Relaxed surfaces of BiICl2 (P-1)

Miller indices refer to the conventional cell with roughly a = 6.9 Å, b = 7.2 Å, c = 7.6 Å, alpha = 119.2°, beta = 89.2°, gamma = 117.6°. A slab's termination, or an adsorbate's site, needn't be the most stable one. Unless it was free, the lattice is the bulk crystal's, which may come from another functional.

A (001) slab (4 Bi, 8 Cl and 4 I atoms), relaxed in r2SCAN+rVV10:
16
Lattice="6.8847 0 0 -3.3615 6.4163 0 0 0 24.3325" pbc="T T F"
I 2.437 2.276 7.049
Cl -0.968 4.601 7.347
Cl 2.464 6.339 7.343
Bi 3.597 0.123 8.883
Bi 3.672 4.401 8.889
Cl 1.45 4.602 10.442
Cl -2.029 6.367 10.415
I 4.864 2.239 10.693
I -0.863 4.614 13.64
Cl 6.03 0.485 13.918
Cl 2.551 2.25 13.891
Bi 3.766 0.313 15.449
Bi 0.329 2.452 15.443
Cl 1.537 0.513 16.99
Cl 4.969 2.251 16.985
I 1.564 4.576 17.283

A (101) slab (6 Bi, 12 Cl and 6 I atoms), relaxed in r2SCAN+rVV10:
24
Lattice="7.2435 0 0 -0.5143 10.1784 0 0 0 26.2738" pbc="T T F"
I 1.016 0.338 7.191
Cl 4.043 9.13 8.657
Bi 5.951 1.654 8.789
Cl 6.923 3.928 8.867
Bi 1.917 9.95 9.869
Cl 3.538 2.263 10.003
Cl 0.925 7.413 10.012
I 4.467 5.834 11.047
I 6.961 0.802 11.342
Cl 2.926 9.466 12.361
Cl 0.81 4.452 12.521
Bi 2.009 6.87 12.48
Bi 5.739 5.361 13.794
Cl -0.306 7.78 13.753
Cl 4.822 2.766 13.913
I 1.301 1.251 14.932
I 3.281 6.398 15.226
Cl 6.823 4.819 16.262
Cl 4.21 9.969 16.271
Bi 5.831 2.281 16.404
Cl 0.825 8.303 17.407
Bi 2.31 0.399 17.485
Cl 3.705 3.101 17.617
I 0.002 1.716 19.083

A (-111) slab (6 Bi, 12 Cl and 6 I atoms), relaxed in r2SCAN+rVV10:
24
Lattice="7.32 0 0 -0.2578 10.3294 0 0 0 28.1937" pbc="T T F"
Cl 4.334 3.675 7.083
Cl 0.258 5.143 8.51
Bi 5.178 4.094 9.351
I 4.109 6.755 9.6
I 2.793 2.811 10.896
Bi 1.398 5.524 10.953
Cl 0.375 8.097 10.957
Cl 6.575 4.591 12.038
Cl 3.513 9.694 12.345
I 0.124 1.113 13.316
Cl 2.322 6.17 13.447
Bi 1.203 8.682 13.471
Cl 3.871 2.467 14.746
Bi 4.731 10.284 14.723
I 6.069 7.524 14.877
Cl 2.422 9.272 15.848
Cl 6.937 4.045 16.156
Cl 5.817 0.539 17.237
Bi 4.794 3.113 17.241
I 3.399 5.826 17.297
I 2.084 1.882 18.594
Bi 1.015 4.543 18.843
Cl 5.934 3.494 19.684
Cl 1.859 4.961 21.111

A (01-2) slab (6 Bi, 12 Cl and 6 I atoms), relaxed in r2SCAN+rVV10:
24
Lattice="6.8847 0 0 -0.267 10.7947 0 0 0 25.6668" pbc="T T F"
Cl 4.284 7.998 7.159
I 5.78 1.03 8.222
Cl 1.011 6.439 8.274
Bi 6.52 9.203 8.264
I 4.467 4.563 9.403
Bi 3.083 7.282 9.511
Cl 1.919 9.815 9.58
Cl 5.559 8.571 10.522
Cl 1.05 2.762 11.093
Cl 4.519 1.398 12.138
Bi 3.295 3.875 12.173
I 1.996 6.634 12.312
I 0.887 10.236 13.354
Bi 6.741 2.2 13.493
Cl 5.517 4.677 13.529
Cl 2.101 3.313 14.573
Cl 4.21 8.299 15.145
Cl 0.965 7.054 16.087
Bi -0.199 9.587 16.156
I 5.569 1.512 16.264
I 4.256 5.045 17.445
Bi 3.249 7.666 17.402
Cl 1.873 10.43 17.393
Cl 5.484 8.871 18.507

A (001) slab (6 Bi, 12 Cl and 6 I atoms), relaxed in r2SCAN+rVV10 with the first 8 atoms held:
24
Lattice="6.8847 0 0 -3.3615 6.4163 0 0 0 30.7222" pbc="T T F"
I -0.939 4.589 13.62
Cl 6.035 0.435 13.813
Cl 2.53 2.219 13.752
Bi 3.769 0.299 15.365
Bi 0.337 2.421 15.357
Cl 4.956 2.285 16.909
Cl 1.576 0.501 16.97
I 1.683 4.547 17.103
I 2.427 2.264 7.019
Cl -0.975 4.586 7.313
Cl 2.458 6.326 7.305
Bi 3.592 0.111 8.849
Bi 3.666 4.389 8.855
Cl 1.447 4.594 10.414
Cl -2.031 6.355 10.382
I 4.885 2.228 10.636
I 6.106 0.492 20.086
Cl 2.776 2.781 20.341
Cl -0.702 4.542 20.308
Bi 0.514 2.609 21.873
Bi 3.963 4.748 21.868
Cl 5.171 2.81 23.417
Cl 1.719 4.551 23.409
I 1.679 0.456 23.704
